Relaxed surfaces of LaTlCu6Al8O24 (Pm-3)

Miller indices refer to the conventional cell with roughly a = 7.1 Å. A slab's termination, or an adsorbate's site, needn't be the most stable one. Unless it was free, the lattice is the bulk crystal's, which may come from another functional.

A (110) slab (24 Al, 18 Cu, 3 La, 72 O and 3 Tl atoms), relaxed in r2SCAN with the first 48 atoms held:
120
Lattice="7.1512 0 0 0 10.1133 0 0 0 30.1524" pbc="T T F"
O 2.329 3.501 12.219
O 4.822 3.501 12.219
O 1.27 8.545 12.207
O 5.881 8.545 12.207
O 2.218 0.898 12.877
O 4.934 0.898 12.877
O 1.375 5.938 12.893
O 5.776 5.938 12.893
O 0 2.466 13.105
O 3.576 7.494 13.101
La 0 0 13.775
Cu 3.576 0 13.775
Al 1.801 2.547 13.775
Al 5.35 2.547 13.775
Cu 0 5.057 13.775
Tl 3.576 5.057 13.775
Al 1.801 7.566 13.775
Al 5.35 7.566 13.775
O 3.576 2.619 14.449
O 0 7.647 14.445
O 1.375 4.175 14.656
O 5.776 4.175 14.656
O 2.218 9.215 14.673
O 4.934 9.215 14.673
O 1.27 1.568 15.343
O 5.881 1.568 15.343
O 2.329 6.612 15.331
O 4.822 6.612 15.331
O 3.576 4.383 16.212
O 0 9.443 16.241
Al 1.801 0 16.322
Al 5.35 0 16.322
Cu 0 2.528 16.303
Cu 3.576 2.528 16.303
Al 1.801 5.057 16.284
Al 5.35 5.057 16.284
Cu 0 7.585 16.303
Cu 3.576 7.585 16.303
O 3.576 0.674 16.394
O 0 5.727 16.365
O 1.27 3.489 17.263
O 5.881 3.489 17.263
O 2.329 8.558 17.276
O 4.822 8.558 17.276
O 1.375 0.882 17.95
O 5.776 0.882 17.95
O 2.218 5.955 17.933
O 4.934 5.955 17.933
O 1.381 1.017 7.849
O 5.77 1.017 7.849
O 2.207 6.149 7.863
O 4.944 6.149 7.863
O 3.576 2.349 8.164
O 0 7.489 8.151
Tl 3.576 0.127 8.531
La 0 5.172 8.472
Cu 0 0.083 8.638
Cu 3.576 5.176 8.616
Al 1.888 2.43 8.915
Al 5.263 2.43 8.915
Al 1.702 7.573 8.879
Al 5.449 7.573 8.879
O 0 2.664 9.313
O 3.576 7.838 9.308
O 2.163 4.191 9.456
O 4.989 4.191 9.456
O 1.419 9.284 9.508
O 5.732 9.284 9.508
O 2.311 1.563 10.415
O 4.841 1.563 10.415
O 1.257 6.602 10.352
O 5.894 6.602 10.352
O 0 4.383 11.126
Cu 0 2.532 11.221
Al 1.793 5.036 11.223
Al 5.358 5.036 11.223
Cu 3.576 7.61 11.223
O 3.576 9.439 11.21
Al 1.808 10.093 11.22
Al 5.343 10.093 11.22
O 0 0.648 11.287
Cu 3.576 2.506 11.341
O 3.576 5.718 11.269
Cu 0 7.555 11.313
O 3.576 2.401 18.178
O 0 7.499 18.176
Cu 3.576 5.032 18.765
Al 1.822 7.597 18.847
Al 5.329 7.597 18.847
Cu 0 10.097 18.779
Tl 3.576 0.005 18.855
Al 1.777 2.482 18.85
Al 5.375 2.482 18.85
La 0 5.054 18.852
O 0 2.637 19.515
O 3.576 7.836 19.52
O 2.248 4.137 19.68
O 4.903 4.137 19.68
O 1.325 9.211 19.684
O 5.826 9.211 19.684
O 2.3 1.457 20.425
O 4.851 1.457 20.425
O 1.312 6.544 20.445
O 5.839 6.544 20.445
Al 1.959 4.962 21.301
Al 5.193 4.962 21.301
Al 1.645 10.016 21.295
Al 5.506 10.016 21.295
Cu 3.576 2.442 21.37
Cu 0 7.514 21.379
Cu 0 2.673 21.507
O 0 4.516 21.458
O 3.576 9.584 21.543
Cu 3.576 7.753 21.551
O 0 0.78 21.685
O 3.576 5.84 21.693
O 2.207 3.379 22.173
O 4.944 3.379 22.173
O 1.368 8.447 22.188
O 5.783 8.447 22.188

A (100) slab (16 Al, 12 Cu, 2 La, 48 O and 2 Tl atoms), relaxed in r2SCAN with the first 28 atoms held:
80
Lattice="7.1512 0 0 0 7.1512 0 0 0 28.6956" pbc="T T F"
O 2.218 0 12.666
O 4.934 0 12.666
O 3.576 2.329 12.771
O 3.576 4.822 12.771
Al 1.801 1.801 13.197
Al 5.35 1.801 13.197
Al 1.801 5.35 13.197
Al 5.35 5.35 13.197
O 0 1.27 13.613
O 0 5.881 13.613
O 1.375 3.576 13.724
O 5.776 3.576 13.724
Cu 0 0 14.971
Cu 3.576 0 14.971
O 2.329 1.375 14.971
O 4.822 1.375 14.971
Cu 0 3.576 14.971
Tl 3.576 3.576 14.971
O 2.329 5.776 14.971
O 4.822 5.776 14.971
O 1.375 3.576 16.218
O 5.776 3.576 16.218
O 0 1.27 16.329
O 0 5.881 16.329
Al 1.801 1.801 16.746
Al 5.35 1.801 16.746
Al 1.801 5.35 16.746
Al 5.35 5.35 16.746
Tl 3.659 3.576 7.271
Cu 3.487 0 7.706
O 2.126 1.239 7.764
O 4.682 1.352 7.772
O 4.682 5.799 7.772
O 2.126 5.912 7.764
Cu 0.762 0 8.124
Cu 0.004 3.576 8.687
O 1.764 3.576 8.911
O 5.41 3.576 8.937
O 7.138 1.568 9.047
O 7.138 5.583 9.047
Al 5.213 1.788 9.509
Al 5.213 5.363 9.509
Al 1.922 1.867 9.624
Al 1.922 5.284 9.624
O 2.152 0 10.108
O 4.99 0 10.089
O 3.583 2.239 10.172
O 3.583 4.912 10.172
Cu 3.578 0 11.381
La 7.13 0 11.386
O 1.258 2.225 11.386
O 5.879 2.218 11.382
Cu 3.599 3.576 11.44
Cu 7.135 3.576 11.434
O 1.258 4.926 11.386
O 5.879 4.933 11.382
O 3.576 2.342 17.119
O 3.576 4.81 17.119
O 2.22 0 17.39
O 4.931 0 17.39
O 1.276 2.245 18.491
O 5.875 2.245 18.491
Cu 0 3.576 18.474
Cu 3.576 3.576 18.508
O 1.276 4.906 18.491
O 5.875 4.906 18.491
La 0 0 18.656
Cu 3.576 0 18.752
O 3.576 2.184 19.777
O 3.576 4.967 19.777
O 2.163 0 20.055
O 4.989 0 20.055
Al 1.737 1.947 20.276
Al 5.415 1.947 20.276
Al 1.737 5.204 20.276
Al 5.415 5.204 20.276
O 0 1.532 20.696
O 0 5.619 20.696
O 1.77 3.576 20.971
O 5.382 3.576 20.971

A (100) slab (16 Al, 12 Cu, 2 La, 48 O and 2 Tl atoms), relaxed in r2SCAN with the first 28 atoms held:
80
Lattice="7.1512 0 0 0 7.1512 0 0 0 28.6956" pbc="T T F"
O 2.218 0 12.666
O 4.934 0 12.666
O 3.576 2.329 12.771
O 3.576 4.822 12.771
Al 1.801 1.801 13.197
Al 5.35 1.801 13.197
Al 1.801 5.35 13.197
Al 5.35 5.35 13.197
O 0 1.27 13.613
O 0 5.881 13.613
O 1.375 3.576 13.724
O 5.776 3.576 13.724
Cu 0 0 14.971
Cu 3.576 0 14.971
O 2.329 1.375 14.971
O 4.822 1.375 14.971
Cu 0 3.576 14.971
Tl 3.576 3.576 14.971
O 2.329 5.776 14.971
O 4.822 5.776 14.971
O 1.375 3.576 16.218
O 5.776 3.576 16.218
O 0 1.27 16.329
O 0 5.881 16.329
Al 1.801 1.801 16.746
Al 5.35 1.801 16.746
Al 1.801 5.35 16.746
Al 5.35 5.35 16.746
Tl 3.702 3.576 6.925
Cu 3.481 0 7.717
O 2.104 1.222 7.785
O 4.672 1.323 7.776
O 4.672 5.828 7.776
O 2.104 5.929 7.785
Cu 0.753 0 8.111
Cu 0.004 3.576 8.684
O 1.759 3.576 8.921
O 5.408 3.576 8.894
O 7.127 1.594 9.033
O 7.127 5.557 9.033
Al 5.195 1.796 9.485
Al 5.195 5.355 9.485
Al 1.931 1.876 9.62
Al 1.931 5.275 9.62
O 2.149 0 10.114
O 4.991 0 10.096
O 3.584 2.243 10.177
O 3.584 4.908 10.177
Cu 3.579 0 11.382
La 7.126 0 11.385
O 1.256 2.222 11.385
O 5.879 2.22 11.379
Cu 3.602 3.576 11.443
Cu 7.135 3.576 11.432
O 1.256 4.929 11.385
O 5.879 4.931 11.379
O 3.576 2.341 17.121
O 3.576 4.81 17.121
O 2.22 0 17.39
O 4.931 0 17.39
O 1.276 2.245 18.492
O 5.875 2.245 18.492
Cu 0 3.576 18.474
Cu 3.576 3.576 18.51
O 1.276 4.906 18.492
O 5.875 4.906 18.492
La 0 0 18.653
Cu 3.576 0 18.751
O 3.576 2.186 19.78
O 3.576 4.965 19.78
O 2.163 0 20.054
O 4.988 0 20.054
Al 1.736 1.945 20.276
Al 5.415 1.945 20.276
Al 1.736 5.206 20.276
Al 5.415 5.206 20.276
O 0 1.529 20.696
O 0 5.622 20.696
O 1.768 3.576 20.972
O 5.383 3.576 20.972

A (210) slab (32 Al, 24 Cu, 4 La, 96 O and 4 Tl atoms), relaxed in r2SCAN with the first 73 atoms held:
160
Lattice="7.1512 0 0 0 15.9906 0 0 0 29.8873" pbc="T T F"
O 1.27 11.801 12.088
O 5.881 11.801 12.088
O 3.576 5.47 12.342
Cu 0 0 12.473
Cu 3.576 0 12.473
Cu 0 7.995 12.473
Tl 3.576 7.995 12.473
O 3.576 10.521 12.604
O 1.27 4.19 12.857
O 5.881 4.19 12.857
O 0 1.783 13.002
O 1.375 6.88 13.031
O 5.776 6.88 13.031
Al 1.801 2.393 13.29
Al 5.35 2.393 13.29
Al 1.801 10.376 13.266
Al 5.35 10.376 13.266
O 2.218 13.929 13.504
O 4.934 13.929 13.504
O 3.576 3.009 13.572
O 2.329 0.615 13.703
O 4.822 0.615 13.703
O 0 10.241 13.928
Cu 0 4.797 14.072
Cu 3.576 4.797 14.072
La 0 12.792 14.072
Cu 3.576 12.792 14.072
O 0 15.344 14.216
O 2.329 8.979 14.441
O 4.822 8.979 14.441
O 3.576 6.585 14.572
O 2.218 11.656 14.64
O 4.934 11.656 14.64
Al 1.801 7.202 14.854
Al 5.35 7.202 14.854
Al 1.801 15.209 14.877
Al 5.35 15.209 14.877
O 1.375 2.714 15.113
O 5.776 2.714 15.113
O 0 7.812 15.142
O 1.27 5.404 15.287
O 5.881 5.404 15.287
O 3.576 15.064 15.54
Cu 0 1.599 15.671
Tl 3.576 1.599 15.671
Cu 0 9.594 15.671
Cu 3.576 9.594 15.671
O 3.576 4.125 15.802
O 1.27 13.784 16.056
O 5.881 13.784 16.056
O 1.375 0.484 16.229
O 5.776 0.484 16.229
O 0 11.377 16.2
Al 1.801 3.98 16.465
Al 5.35 3.98 16.465
Al 1.801 11.987 16.489
Al 5.35 11.987 16.489
O 2.218 7.532 16.702
O 4.934 7.532 16.702
O 3.576 12.604 16.77
O 2.329 10.209 16.901
O 4.822 10.209 16.901
O 0 3.845 17.126
La 0 6.396 17.27
Cu 3.576 6.396 17.27
Cu 0 14.392 17.27
Cu 3.576 14.392 17.27
O 0 8.948 17.414
O 2.329 2.583 17.639
O 4.822 2.583 17.639
O 3.576 0.189 17.77
O 2.218 5.26 17.838
O 4.934 5.26 17.838
O 0 12.126 7.806
O 3.576 12.431 8.276
Al 1.568 12.076 8.627
Al 5.583 12.076 8.627
O 1.376 15.668 8.702
O 5.776 15.668 8.702
Tl 3.576 14.609 8.866
Cu 0 14.56 9.203
O 3.576 0.782 9.453
O 0 8.474 9.621
O 1.522 10.679 9.72
O 5.629 10.679 9.72
O 1.382 13.416 9.776
O 5.769 13.416 9.776
Cu 3.576 5.888 9.966
Al 1.877 0.608 10.193
Al 5.275 0.608 10.193
O 2.321 4.486 10.213
O 4.83 4.486 10.213
Al 1.645 8.828 10.152
Al 5.507 8.828 10.152
O 3.576 9.268 10.232
O 2.242 7.042 10.465
O 4.909 7.042 10.465
O 0 0.722 10.681
Cu 3.576 3.239 10.76
La 0 3.319 10.799
Cu 3.576 11.062 10.771
Cu 0 11.2 10.881
O 0 5.569 11.044
O 3.576 12.889 11.224
O 2.156 2.127 11.281
O 4.995 2.127 11.281
O 2.311 15.334 11.352
O 4.84 15.334 11.352
Al 1.847 13.574 11.625
Al 5.304 13.574 11.625
Al 1.682 5.655 11.7
Al 5.47 5.655 11.7
O 1.36 9.123 11.937
O 5.792 9.123 11.937
O 0 14.198 11.933
Al 1.789 0.818 18.11
Al 5.362 0.818 18.11
Al 1.835 8.797 18.081
Al 5.316 8.797 18.081
O 1.374 12.304 18.328
O 5.777 12.304 18.328
O 1.257 15.01 18.485
O 5.895 15.01 18.485
O 0 1.499 18.587
O 3.576 8.829 18.768
Cu 0 11.163 18.801
Tl 3.576 11.171 18.802
Cu 3.576 3.133 18.921
Cu 0 3.343 19.048
O 3.576 13.51 19.101
O 1.306 7.298 19.225
O 5.845 7.298 19.225
O 1.341 10.033 19.387
O 5.81 10.033 19.387
O 0 5.096 19.6
Al 1.95 5.551 19.619
Al 5.201 5.551 19.619
Al 1.801 13.595 19.754
Al 5.35 13.595 19.754
O 2.21 1.039 19.91
O 4.941 1.039 19.91
O 2.197 3.8 19.98
O 4.954 3.8 19.98
O 3.576 6.246 20.276
O 0 13.681 20.328
Cu 0 7.855 20.422
Cu 3.576 15.981 20.518
La 0 0.091 20.631
Cu 3.576 8.083 20.789
O 2.181 14.897 20.995
O 4.97 14.897 20.995
O 1.816 12.067 21.059
O 5.335 12.067 21.059
Al 1.699 10.185 21.187
Al 5.453 10.185 21.187
O 3.576 9.894 21.264
Cu 0 12.198 21.309
O 1.527 8.368 21.458
O 5.625 8.368 21.458
O 0 10.514 21.904

A (211) slab (32 Al, 24 Cu, 4 La, 96 O and 4 Tl atoms), relaxed in r2SCAN with the first 64 atoms held:
160
Lattice="10.1133 0 0 0 12.3863 0 0 0 28.0636" pbc="T T F"
O 1.568 8.805 11.848
O 1.556 2.615 11.874
O 4.159 2.014 12.163
O 4.175 8.183 12.159
Al 2.509 1.04 12.342
Al 7.604 1.04 12.342
Cu 2.528 4.129 12.331
Cu 7.585 4.129 12.331
O 5.731 4.203 12.278
Al 2.547 7.218 12.32
Al 7.566 7.218 12.32
Cu 2.528 10.322 12.331
Cu 7.585 10.322 12.331
O 5.727 10.373 12.295
O 9.439 4.055 12.383
O 9.443 10.271 12.367
O 0.882 0.074 12.503
O 0.898 6.244 12.498
O 3.501 5.643 12.787
O 3.489 11.839 12.814
O 5.955 0.547 13.2
O 5.938 6.744 13.177
O 7.676 2.615 13.401
O 7.647 8.805 13.404
O 8.558 0.074 13.671
O 8.545 6.244 13.659
Tl 0 2.064 13.791
Cu 5.057 2.064 13.791
Al 0 5.138 13.791
Al 5.057 5.169 13.769
La 0 8.258 13.791
Cu 5.057 8.258 13.791
Al 5.057 11.346 13.813
Al 0 11.377 13.791
O 1.556 4.055 13.91
O 1.568 10.271 13.922
O 2.437 1.514 14.18
O 2.466 7.71 14.177
O 4.159 3.582 14.381
O 4.175 9.771 14.405
O 6.625 4.676 14.768
O 6.612 10.872 14.794
O 9.232 4.055 15.078
O 9.215 10.271 15.083
O 0.674 0.074 15.198
Al 2.509 3.089 15.239
Al 7.604 3.089 15.239
O 0.67 6.244 15.215
Cu 2.528 0 15.25
Cu 7.585 0 15.25
O 4.387 6.142 15.286
Cu 2.528 6.193 15.25
Cu 7.585 6.193 15.25
Al 2.547 9.297 15.261
Al 7.566 9.297 15.261
O 4.383 12.312 15.303
O 5.955 2.115 15.418
O 5.938 8.332 15.423
O 8.558 1.514 15.707
O 8.545 7.71 15.733
O 0.882 2.615 16.096
O 0.898 8.805 16.12
O 2.59 4.676 16.323
O 2.619 10.872 16.321
O 9.903 8.259 6.925
Tl 0.48 10.097 7.424
O 0.9 12.099 7.426
O 8.754 1.942 7.63
La 0.088 3.933 7.859
O 1.472 5.943 8.029
Al 0.281 7.196 8.237
Al 9.931 0.809 8.258
O 2.392 3.634 8.377
O 2.553 9.927 8.387
O 6.754 6.699 8.845
O 6.784 0.387 8.864
O 9.153 6.223 9.135
Cu 7.588 1.981 9.205
O 0.69 2.048 9.278
Cu 2.582 2.081 9.326
Cu 7.57 8.16 9.392
Cu 2.648 8.322 9.41
O 0.802 8.364 9.428
O 9.12 12.213 9.412
O 4.371 2.128 9.471
Al 2.315 5.092 9.475
O 4.427 8.233 9.469
O 8.499 3.629 9.583
Al 7.511 5.21 9.608
Al 7.576 11.266 9.61
O 5.855 4.485 9.676
O 8.565 9.676 9.656
O 5.991 10.456 9.651
Al 2.378 11.148 9.656
O 2.627 0.452 10.245
O 0.734 4.632 10.252
O 0.807 10.866 10.349
O 2.658 6.717 10.366
Tl 4.998 6.336 10.508
La 5.097 0.109 10.668
O 3.417 4.255 10.722
Al 5.042 3.242 10.794
Al 5.109 9.342 10.819
Al 10.087 9.302 10.814
O 3.525 10.386 10.778
O 6.653 2.044 10.859
Al 10.101 3.071 10.912
Cu 10.035 6.189 10.89
O 6.603 8.119 10.963
Cu 10.058 12.356 10.958
O 7.658 5.654 11.326
O 7.542 11.851 11.348
O 9.212 7.741 11.444
O 9.223 1.542 11.47
O 3.51 2.151 16.586
O 3.523 8.416 16.608
Tl 5.058 10.361 16.594
Al 5.003 1.014 16.715
La 5.057 4.168 16.666
Al 4.991 7.275 16.691
Cu 0.012 4.063 16.774
O 6.574 6.164 16.819
Cu 0.011 10.265 16.777
O 6.565 12.309 16.811
Al 10.094 0.989 16.866
Al 10.084 7.189 16.889
O 7.55 3.638 17.129
O 7.567 9.831 17.131
O 9.269 5.58 17.413
O 9.261 11.78 17.403
O 1.56 0.682 17.882
O 1.534 6.887 17.901
O 5.698 2.18 18.014
O 5.687 8.474 17.953
Al 2.506 11.445 18.049
Cu 7.543 2.077 18.146
Cu 2.407 2.341 18.136
Al 2.463 5.28 18.051
Al 7.615 5.292 18.063
O 4.12 6.179 18.077
Cu 7.526 8.292 18.142
Al 7.599 11.457 18.065
O 4.178 12.291 18.069
O 9.299 1.984 18.199
O 9.28 8.166 18.227
Cu 2.401 8.534 18.176
O 1.092 4.053 18.299
O 1.079 10.269 18.293
O 3.493 3.725 18.805
O 3.439 9.93 18.855
O 7.446 0.541 19.219
O 6.111 4.582 19.176
O 7.402 6.747 19.222
O 6.163 10.786 19.245
Al 5.066 3.076 19.427
Al 5.053 9.332 19.375
Cu 5.553 6.359 19.529
Cu 5.599 0.149 19.593
O 5.046 7.877 20.338
O 5.07 1.655 20.419

A (100) slab (32 Al, 24 Cu, 4 La, 96 O and 4 Tl atoms), relaxed in r2SCAN:
160
Lattice="7.1512 0 0 0 14.3024 0 0 0 29.9424" pbc="T T F"
Tl 3.576 10.35 7.642
O 1.438 9.69 7.767
O 5.713 9.69 7.767
Cu 0 10.861 7.751
O 1.229 12.227 7.828
O 5.922 12.227 7.828
Cu 0 13.637 8.159
Cu 3.576 0.068 8.616
O 1.571 0.246 8.902
O 5.58 0.246 8.902
O 3.576 1.844 8.892
O 3.576 12.56 8.892
O 3.576 5.47 8.999
O 3.576 8.65 8.984
O 1.408 7.095 9.277
O 5.744 7.095 9.277
Al 1.838 8.854 9.512
Al 5.313 8.854 9.512
Al 1.885 12.261 9.616
Al 5.266 12.261 9.616
Al 1.893 1.954 9.692
Al 5.258 1.954 9.692
Al 1.959 5.449 9.72
Al 5.192 5.449 9.72
O 0 2.217 9.883
O 0 4.979 9.968
O 0 9.309 10.056
O 0 12.112 10.091
O 2.201 3.652 10.199
O 4.95 3.652 10.199
O 2.268 10.615 10.159
O 4.883 10.615 10.159
Cu 0 3.617 11.246
La 0 0.005 11.331
La 0 7.156 11.326
Cu 0 10.682 11.348
O 2.214 13.032 11.308
O 4.937 13.032 11.308
O 2.228 1.271 11.375
O 4.923 1.271 11.375
Cu 3.576 14.29 11.397
Cu 3.576 3.641 11.479
O 2.25 5.89 11.51
O 4.901 5.89 11.51
Cu 3.576 7.172 11.497
O 2.235 8.419 11.464
O 4.916 8.419 11.464
Cu 3.576 10.62 11.466
O 0 2.214 12.54
O 0 4.928 12.611
O 0 12.088 12.6
O 0 9.354 12.651
O 2.336 3.579 12.843
O 4.815 3.579 12.843
O 2.33 10.716 12.833
O 4.821 10.716 12.833
Al 1.784 1.809 13.184
Al 5.367 1.809 13.184
Al 1.777 5.361 13.242
Al 5.374 5.361 13.242
Al 1.784 8.927 13.224
Al 5.368 8.927 13.224
Al 1.79 12.49 13.171
Al 5.361 12.49 13.171
O 1.258 14.3 13.53
O 5.893 14.3 13.53
O 3.576 12.963 13.626
O 3.576 1.366 13.673
O 1.256 7.145 13.668
O 5.895 7.145 13.668
O 3.576 5.748 13.823
O 3.576 8.52 13.785
O 1.346 2.309 14.944
O 5.806 2.309 14.944
O 1.348 11.984 14.941
O 5.803 11.984 14.941
Cu 0 14.297 14.916
Cu 3.576 14.3 14.905
Cu 0 3.571 14.978
Tl 3.576 3.568 14.982
O 1.348 4.833 15.002
O 5.803 4.833 15.002
Cu 0 7.146 15.027
Cu 3.576 7.148 15.038
O 1.346 9.46 14.999
O 5.806 9.46 14.999
Cu 0 10.722 14.964
Tl 3.576 10.719 14.96
O 3.576 12.899 16.119
O 3.576 1.369 16.157
O 3.576 5.812 16.317
O 3.576 8.517 16.269
O 1.256 14.296 16.274
O 5.895 14.296 16.274
O 1.258 7.149 16.412
O 5.893 7.149 16.412
Al 1.784 1.776 16.719
Al 5.368 1.776 16.719
Al 1.777 12.513 16.7
Al 5.374 12.513 16.7
Al 1.79 5.339 16.772
Al 5.361 5.339 16.772
Al 1.784 8.96 16.759
Al 5.367 8.96 16.759
O 2.33 3.565 17.109
O 4.821 3.565 17.109
O 2.336 10.731 17.099
O 4.815 10.731 17.099
O 0 2.202 17.291
O 0 4.937 17.342
O 0 12.08 17.332
O 0 9.365 17.403
Cu 3.576 0.021 18.445
O 2.25 13.041 18.432
O 4.901 13.041 18.432
O 2.235 1.268 18.479
O 4.916 1.268 18.479
Cu 3.576 3.468 18.476
Cu 3.576 7.139 18.545
Cu 3.576 10.792 18.464
La 0 0.005 18.617
Cu 0 3.531 18.595
O 2.214 5.881 18.635
O 4.937 5.881 18.635
La 0 7.156 18.611
O 2.228 8.422 18.568
O 4.923 8.422 18.568
Cu 0 10.768 18.697
O 2.201 10.803 19.743
O 4.95 10.803 19.743
O 2.268 3.464 19.783
O 4.883 3.464 19.783
O 0 2.158 19.886
O 0 4.961 19.851
O 0 12.13 19.974
O 0 9.368 20.059
Al 1.959 12.6 20.222
Al 5.192 12.6 20.222
Al 1.885 5.11 20.326
Al 5.266 5.11 20.326
Al 1.893 9.105 20.251
Al 5.258 9.105 20.251
Al 1.838 1.703 20.43
Al 5.313 1.703 20.43
O 1.408 14.247 20.665
O 5.744 14.247 20.665
O 3.576 12.621 20.943
O 3.576 1.498 20.958
O 1.571 7.397 21.04
O 5.58 7.397 21.04
O 3.576 5.409 21.051
O 3.576 8.995 21.051
Cu 3.576 7.219 21.327
Cu 0 6.485 21.784
O 1.229 5.075 22.115
O 5.922 5.075 22.115
O 1.438 2.539 22.176
O 5.713 2.539 22.176
Cu 0 3.71 22.191
Tl 3.576 3.199 22.3
